Relaxed structures from a DFT study of Cl substituting for Al at the (101)[010] symmetric tilt grain boundary in θ-CuAl2

They can include metastable forms and reference structures, such as a clean host or a free molecule. Learned potentials proposed many of the starting structures, and made any amorphous part.

A slab (Al111ClCu56), relaxed in r2SCAN with the first 28 atoms held:
168
Lattice="9.0021 -3.8423 0 6.0014 7.6847 0 0 0 38.04" pbc="T T F"
Cu 5.957 0.001 16.125
Cu 11.958 0.001 16.125
Cu 8.958 3.843 16.125
Cu 14.96 3.843 16.125
Al 8.061 -1.443 16.526
Al 5.061 2.399 16.526
Al 11.062 2.399 16.526
Al 8.061 6.241 16.526
Cu 6.03 -1.553 18.077
Al 4.078 0.04 18.078
Al 10.079 0.041 18.078
Al 1.004 0.894 18.084
Al 7.005 0.895 18.084
Cu 3.03 2.289 18.077
Cu 9.031 2.29 18.077
Al 7.079 3.883 18.078
Al 13.08 3.883 18.078
Al 4.005 4.737 18.084
Al 10.006 4.737 18.084
Cu 6.03 6.132 18.077
Al 8.042 -1.456 19.645
Al 5.041 2.386 19.645
Al 11.043 2.386 19.645
Al 8.042 6.228 19.645
Cu 5.951 -0.002 20.035
Cu 11.953 -0.001 20.035
Cu 8.952 3.841 20.035
Cu 14.954 3.84 20.035
Al 7.314 -2.098 6.498
Al 4.312 1.744 6.498
Al 10.319 1.748 6.496
Al 7.313 5.588 6.496
Cu 5.969 -0.025 6.762
Cu 11.971 -0.025 6.761
Cu 8.97 3.818 6.761
Cu 14.972 3.817 6.761
Al 3.99 -1.568 7.147
Al 9.994 -1.568 7.143
Al 6.991 2.274 7.146
Al 12.995 2.276 7.142
Al 2.009 -0.078 8.303
Al 8.012 -0.079 8.303
Al 5.01 3.765 8.303
Al 11.013 3.764 8.304
Cu 5.997 -1.619 8.653
Cu 2.997 2.224 8.653
Cu 8.998 2.224 8.652
Cu 5.997 6.066 8.653
Al 8.016 -3.143 9.006
Al 5.015 0.7 9.006
Al 11.016 0.7 9.005
Al 8.015 4.542 9.005
Al 3.955 -1.643 10.179
Al 9.957 -1.642 10.179
Al 6.957 2.199 10.179
Al 12.957 2.2 10.179
Cu 2.98 0.692 10.528
Cu 8.981 0.692 10.528
Cu 5.981 4.533 10.527
Cu 11.982 4.535 10.529
Al 6.946 -0.801 10.854
Al 3.944 3.04 10.855
Al 9.947 3.039 10.854
Al 6.944 6.882 10.856
Al 8.027 -3.154 12.045
Al 5.027 0.688 12.045
Al 11.028 0.688 12.044
Al 8.028 4.529 12.044
Cu 2.984 -0.812 12.395
Cu 8.985 -0.811 12.396
Cu 5.984 3.031 12.396
Cu 11.985 3.031 12.396
Al 2.026 1.538 12.72
Al 8.027 1.538 12.72
Al 5.025 5.38 12.719
Al 11.028 5.38 12.722
Al 6.941 -0.814 13.911
Al 3.939 3.028 13.91
Al 9.941 3.029 13.908
Al 6.94 6.871 13.908
Cu 8.984 -2.309 14.27
Cu 5.983 1.533 14.27
Cu 11.983 1.533 14.269
Cu 8.983 5.375 14.27
Al 3.949 0.021 14.59
Al 9.95 0.021 14.591
Al 6.949 3.865 14.591
Al 12.951 3.864 14.591
Al 2.084 1.532 15.72
Al 8.084 1.533 15.72
Al 5.082 5.376 15.719
Al 11.084 5.375 15.72
Al 8.082 1.532 20.449
Al 5.077 5.373 20.448
Al 11.079 5.376 20.448
Al 2.079 1.534 20.454
Al 3.946 0.029 21.584
Al 9.949 0.024 21.576
Al 6.946 3.871 21.566
Al 12.945 3.873 21.574
Cu 8.98 -2.306 21.892
Cu 5.981 1.532 21.891
Cu 11.982 1.533 21.898
Cu 8.982 5.379 21.892
Al 6.943 -0.814 22.25
Al 3.937 3.029 22.248
Al 9.942 3.034 22.251
Al 6.944 6.875 22.25
Al 2.026 1.535 23.438
Al 8.037 1.535 23.436
Al 5.035 5.38 23.426
Al 11.032 5.381 23.434
Cu 2.987 -0.81 23.783
Cu 8.985 -0.811 23.778
Cu 5.986 3.023 23.762
Cu 11.984 3.033 23.777
Al 8.022 -3.146 24.116
Al 5.03 0.692 24.122
Al 11.037 0.683 24.123
Al 8.033 4.526 24.109
Al 6.94 -0.799 25.308
Al 3.944 3.034 25.319
Al 9.942 3.027 25.312
Al 6.949 6.882 25.283
Cu 2.986 0.708 25.648
Cu 8.993 0.683 25.646
Cu 5.984 4.526 25.614
Cu 11.975 4.536 25.644
Al 3.948 -1.643 25.994
Al 9.959 -1.648 25.994
Al 6.944 2.18 25.985
Al 12.944 2.183 25.983
Al 8.032 4.517 27.139
Al 8.03 -3.135 27.153
Al 5.022 0.703 27.204
Al 11.037 0.676 27.202
Cu 5.992 -1.629 27.505
Cu 9.005 2.148 27.528
Cu 6.016 6.05 27.456
Cu 2.987 2.185 27.55
Al 2.03 -0.154 27.832
Al 5.019 3.712 27.818
Al 8.052 -0.194 27.87
Al 11.033 3.701 27.857
Al 3.95 -1.664 29.028
Al 6.926 2.19 28.984
Al 12.978 2.224 28.951
Al 10.012 -1.626 29.209
Cu 8.994 3.686 29.337
Cu 5.992 7.568 29.338
Cu 5.988 -0.139 29.416
Cu 3.01 3.732 29.401
Al 7.006 5.169 29.637
Al 6.958 -2.471 29.68
Al 9.971 1.325 29.802
Al 3.888 1.402 29.817
Al 5.053 3.725 30.841
Al 2.004 -0.235 30.859
Al 11.022 3.746 30.887
Al 7.977 -0.029 30.983
Cu 12.124 1.554 31.17
Cu 8.928 -2.66 31.329
Cu 5.968 1.455 31.261
Cu 9.025 5.205 31.275
Al 4.682 -0.69 31.541
Al 7.84 3.013 31.492
Al 5.303 6.424 31.495
Cl 8.615 -1.077 32.908

A slab (Al111ClCu56), relaxed in r2SCAN with the first 28 atoms held:
168
Lattice="9.0021 -3.8423 0 6.0014 7.6847 0 0 0 38.04" pbc="T T F"
Cu 5.957 0.001 16.125
Cu 11.958 0.001 16.125
Cu 8.958 3.843 16.125
Cu 14.96 3.843 16.125
Al 8.061 -1.443 16.526
Al 5.061 2.399 16.526
Al 11.062 2.399 16.526
Al 8.061 6.241 16.526
Cu 6.03 -1.553 18.077
Al 4.078 0.04 18.078
Al 10.079 0.041 18.078
Al 1.004 0.894 18.084
Al 7.005 0.895 18.084
Cu 3.03 2.289 18.077
Cu 9.031 2.29 18.077
Al 7.079 3.883 18.078
Al 13.08 3.883 18.078
Al 4.005 4.737 18.084
Al 10.006 4.737 18.084
Cu 6.03 6.132 18.077
Al 8.042 -1.456 19.645
Al 5.041 2.386 19.645
Al 11.043 2.386 19.645
Al 8.042 6.228 19.645
Cu 5.951 -0.002 20.035
Cu 11.953 -0.001 20.035
Cu 8.952 3.841 20.035
Cu 14.954 3.84 20.035
Al 7.312 -2.096 6.498
Al 4.311 1.747 6.498
Al 10.316 1.749 6.499
Al 7.312 5.589 6.497
Cu 5.967 -0.023 6.762
Cu 11.969 -0.023 6.763
Cu 8.968 3.819 6.761
Cu 14.97 3.819 6.761
Al 3.989 -1.565 7.144
Al 9.99 -1.567 7.146
Al 6.989 2.277 7.146
Al 12.992 2.277 7.145
Al 2.008 -0.078 8.303
Al 8.009 -0.077 8.303
Al 5.008 3.766 8.305
Al 11.01 3.767 8.304
Cu 5.995 -1.617 8.652
Cu 2.994 2.225 8.653
Cu 8.996 2.225 8.653
Cu 5.995 6.067 8.653
Al 8.014 -3.141 9.006
Al 5.013 0.701 9.007
Al 11.014 0.701 9.007
Al 8.013 4.544 9.005
Al 3.953 -1.643 10.178
Al 9.955 -1.641 10.18
Al 6.955 2.202 10.179
Al 12.956 2.201 10.18
Cu 2.977 0.693 10.528
Cu 8.978 0.693 10.528
Cu 5.978 4.535 10.529
Cu 11.98 4.535 10.528
Al 6.943 -0.801 10.855
Al 3.943 3.041 10.855
Al 9.945 3.042 10.855
Al 6.944 6.883 10.855
Al 8.025 -3.153 12.044
Al 5.025 0.688 12.044
Al 11.027 0.689 12.044
Al 8.027 4.53 12.044
Cu 2.981 -0.81 12.396
Cu 8.983 -0.81 12.396
Cu 5.983 3.032 12.396
Cu 11.984 3.033 12.397
Al 2.024 1.539 12.721
Al 8.025 1.539 12.72
Al 5.023 5.381 12.721
Al 11.025 5.382 12.719
Al 6.939 -0.814 13.909
Al 3.939 3.029 13.91
Al 9.939 3.029 13.909
Al 6.939 6.871 13.909
Cu 8.981 -2.309 14.269
Cu 5.981 1.534 14.27
Cu 11.982 1.534 14.27
Cu 8.982 5.376 14.27
Al 3.949 0.022 14.59
Al 9.949 0.022 14.591
Al 6.949 3.863 14.592
Al 12.95 3.865 14.591
Al 2.081 1.533 15.719
Al 8.083 1.533 15.721
Al 5.082 5.376 15.72
Al 11.084 5.376 15.72
Al 2.079 1.532 20.45
Al 11.081 5.377 20.449
Al 8.079 1.534 20.45
Al 5.082 5.373 20.451
Al 3.95 0.026 21.578
Al 9.945 0.029 21.573
Al 6.948 3.866 21.579
Al 12.948 3.87 21.577
Cu 8.982 -2.308 21.893
Cu 5.984 1.533 21.893
Cu 11.985 1.534 21.891
Cu 8.982 5.373 21.896
Al 6.94 -0.809 22.25
Al 3.945 3.027 22.253
Al 9.944 3.027 22.251
Al 6.942 6.873 22.253
Al 2.028 1.529 23.435
Al 8.035 1.533 23.439
Al 5.035 5.376 23.437
Al 11.036 5.377 23.437
Cu 2.99 -0.822 23.773
Cu 8.982 -0.816 23.774
Cu 5.993 3.026 23.78
Cu 11.989 3.038 23.774
Al 8.033 -3.154 24.122
Al 5.041 0.676 24.112
Al 11.024 0.697 24.113
Al 8.044 4.518 24.123
Al 6.95 -0.808 25.339
Al 3.953 3.035 25.287
Al 9.954 3.029 25.32
Al 6.95 6.879 25.303
Cu 2.992 0.684 25.625
Cu 8.978 0.683 25.645
Cu 6.002 4.53 25.647
Cu 11.99 4.542 25.653
Al 3.95 -1.653 26.01
Al 9.938 -1.661 25.992
Al 6.951 2.179 25.999
Al 12.972 2.202 25.967
Al 11.062 0.698 27.092
Al 8.027 -3.14 27.203
Al 5.035 0.688 27.18
Al 8.032 4.513 27.202
Cu 3.003 2.204 27.465
Cu 9.009 2.177 27.521
Cu 6.001 6.049 27.499
Cu 5.999 -1.661 27.56
Al 2.013 -0.117 27.829
Al 8.046 -0.156 27.885
Al 5.085 3.683 27.856
Al 11.03 3.687 27.861
Al 3.916 -1.636 28.972
Al 9.989 -1.617 29.048
Al 13.007 2.217 29.039
Al 6.96 2.181 29.082
Cu 3.034 3.75 29.294
Cu 6.018 -0.097 29.406
Cu 8.972 3.66 29.446
Cu 6.01 7.574 29.398
Al 10.146 1.46 29.636
Al 4.015 1.42 29.685
Al 6.96 5.29 29.737
Al 7.105 -2.282 29.824
Al 2.122 -0.108 30.862
Al 4.951 3.788 30.927
Al 11.027 3.81 30.918
Cu 9.024 5.312 31.231
Cu 9.226 -2.453 31.32
Cu 5.916 1.436 31.324
Cu 12.01 1.466 31.273
Al 4.875 -0.874 31.46
Al 2.225 2.84 31.503
Al 7.606 3.344 31.537
Al 13.682 3.28 31.552
Cl 7.589 1.779 33.092

A slab (Al111ClCu56), relaxed in r2SCAN with the first 28 atoms held:
168
Lattice="9.0021 -3.8423 0 6.0014 7.6847 0 0 0 38.04" pbc="T T F"
Cu 5.957 0.001 16.125
Cu 11.958 0.001 16.125
Cu 8.958 3.843 16.125
Cu 14.96 3.843 16.125
Al 8.061 -1.443 16.526
Al 5.061 2.399 16.526
Al 11.062 2.399 16.526
Al 8.061 6.241 16.526
Cu 6.03 -1.553 18.077
Al 4.078 0.04 18.078
Al 10.079 0.041 18.078
Al 1.004 0.894 18.084
Al 7.005 0.895 18.084
Cu 3.03 2.289 18.077
Cu 9.031 2.29 18.077
Al 7.079 3.883 18.078
Al 13.08 3.883 18.078
Al 4.005 4.737 18.084
Al 10.006 4.737 18.084
Cu 6.03 6.132 18.077
Al 8.042 -1.456 19.645
Al 5.041 2.386 19.645
Al 11.043 2.386 19.645
Al 8.042 6.228 19.645
Cu 5.951 -0.002 20.035
Cu 11.953 -0.001 20.035
Cu 8.952 3.841 20.035
Cu 14.954 3.84 20.035
Cl 9.559 2.509 4.738
Al 7.34 -2.075 6.48
Al 4.264 1.661 6.532
Al 7.32 5.667 6.481
Al 10.366 1.595 6.561
Cu 8.922 3.857 6.729
Cu 5.977 -0.037 6.775
Cu 3.034 3.764 6.811
Cu 14.967 3.836 6.757
Al 10.039 -1.57 7.107
Al 13.018 2.252 7.139
Al 3.988 -1.538 7.165
Al 6.915 2.239 7.282
Al 2.001 -0.073 8.327
Al 8.053 -0.098 8.278
Al 11.02 3.759 8.289
Al 4.994 3.764 8.351
Cu 6.008 -1.625 8.65
Cu 9.033 2.208 8.591
Cu 3.002 2.2 8.698
Cu 6.01 6.07 8.655
Al 8.016 -3.143 8.992
Al 5.04 0.689 9.048
Al 8.015 4.536 8.974
Al 11.058 0.66 9.079
Al 3.953 -1.664 10.173
Al 9.943 -1.668 10.187
Al 6.99 2.211 10.192
Al 12.972 2.212 10.167
Cu 2.985 0.674 10.545
Cu 8.988 0.693 10.508
Cu 5.986 4.542 10.535
Cu 11.986 4.531 10.52
Al 6.958 -0.809 10.845
Al 9.947 3.038 10.824
Al 3.95 3.029 10.891
Al 6.937 6.885 10.872
Al 8.026 -3.151 12.047
Al 11.024 0.69 12.05
Al 8.043 4.519 12.04
Al 5.038 0.673 12.053
Cu 2.99 -0.823 12.4
Cu 8.987 -0.807 12.393
Cu 5.995 3.027 12.393
Cu 11.984 3.027 12.383
Al 2.018 1.525 12.726
Al 8.039 1.538 12.722
Al 5.033 5.385 12.726
Al 11.031 5.373 12.715
Al 6.941 -0.814 13.906
Al 3.942 3.028 13.906
Al 9.949 3.029 13.915
Al 6.948 6.872 13.917
Cu 8.98 -2.308 14.272
Cu 5.984 1.532 14.269
Cu 11.988 1.533 14.264
Cu 8.989 5.37 14.27
Al 3.947 0.022 14.594
Al 9.947 0.026 14.59
Al 6.954 3.862 14.586
Al 12.953 3.864 14.584
Al 2.078 1.534 15.718
Al 8.084 1.535 15.722
Al 5.085 5.376 15.715
Al 11.087 5.372 15.721
Al 8.08 1.535 20.449
Al 11.082 5.374 20.448
Al 2.078 1.533 20.451
Al 5.08 5.374 20.45
Al 3.951 0.026 21.579
Al 9.949 0.03 21.578
Al 6.947 3.867 21.573
Al 12.949 3.871 21.58
Cu 8.982 -2.306 21.895
Cu 5.985 1.532 21.892
Cu 11.985 1.536 21.895
Cu 8.983 5.374 21.893
Al 3.946 3.028 22.247
Al 6.939 -0.81 22.255
Al 9.947 3.031 22.252
Al 6.942 6.873 22.252
Al 2.031 1.532 23.432
Al 8.038 1.533 23.439
Al 5.035 5.378 23.435
Al 11.036 5.377 23.443
Cu 2.989 -0.822 23.772
Cu 8.983 -0.815 23.777
Cu 5.996 3.024 23.776
Cu 11.991 3.042 23.78
Al 8.034 -3.151 24.126
Al 5.038 0.679 24.113
Al 11.031 0.695 24.117
Al 8.045 4.52 24.118
Al 6.951 -0.802 25.337
Al 3.954 3.038 25.281
Al 9.958 3.035 25.325
Al 6.955 6.878 25.308
Cu 2.989 0.689 25.62
Cu 8.981 0.688 25.645
Cu 6.005 4.539 25.628
Cu 11.995 4.546 25.662
Al 9.94 -1.659 25.996
Al 3.959 -1.641 26.01
Al 6.953 2.188 26.005
Al 12.981 2.201 25.97
Al 11.061 0.703 27.091
Al 8.035 -3.142 27.208
Al 5.041 0.694 27.176
Al 8.041 4.526 27.188
Cu 3.007 2.202 27.466
Cu 9.013 2.187 27.522
Cu 6.015 6.031 27.511
Cu 6.01 -1.648 27.565
Al 2.035 -0.128 27.838
Al 5.071 3.681 27.824
Al 8.049 -0.146 27.884
Al 11.037 3.701 27.863
Al 3.954 -1.629 29.014
Al 9.989 -1.621 29.042
Al 13.003 2.219 29.03
Al 6.989 2.194 29.077
Cu 3.029 3.759 29.288
Cu 6.023 -0.079 29.416
Cu 8.987 3.704 29.422
Cu 6.02 7.567 29.391
Al 10.13 1.471 29.644
Al 3.999 1.433 29.672
Al 6.962 5.272 29.748
Al 7.107 -2.277 29.823
Al 2.103 -0.107 30.88
Al 4.945 3.815 30.949
Al 11.034 3.815 30.905
Cu 9.216 -2.445 31.311
Cu 5.954 1.519 31.271
Cu 11.999 1.473 31.271
Cu 9.049 5.319 31.27
Al 11.196 -0.969 31.497
Al 4.828 -0.724 31.51
Al 13.69 3.275 31.538
Al 7.565 3.36 31.57
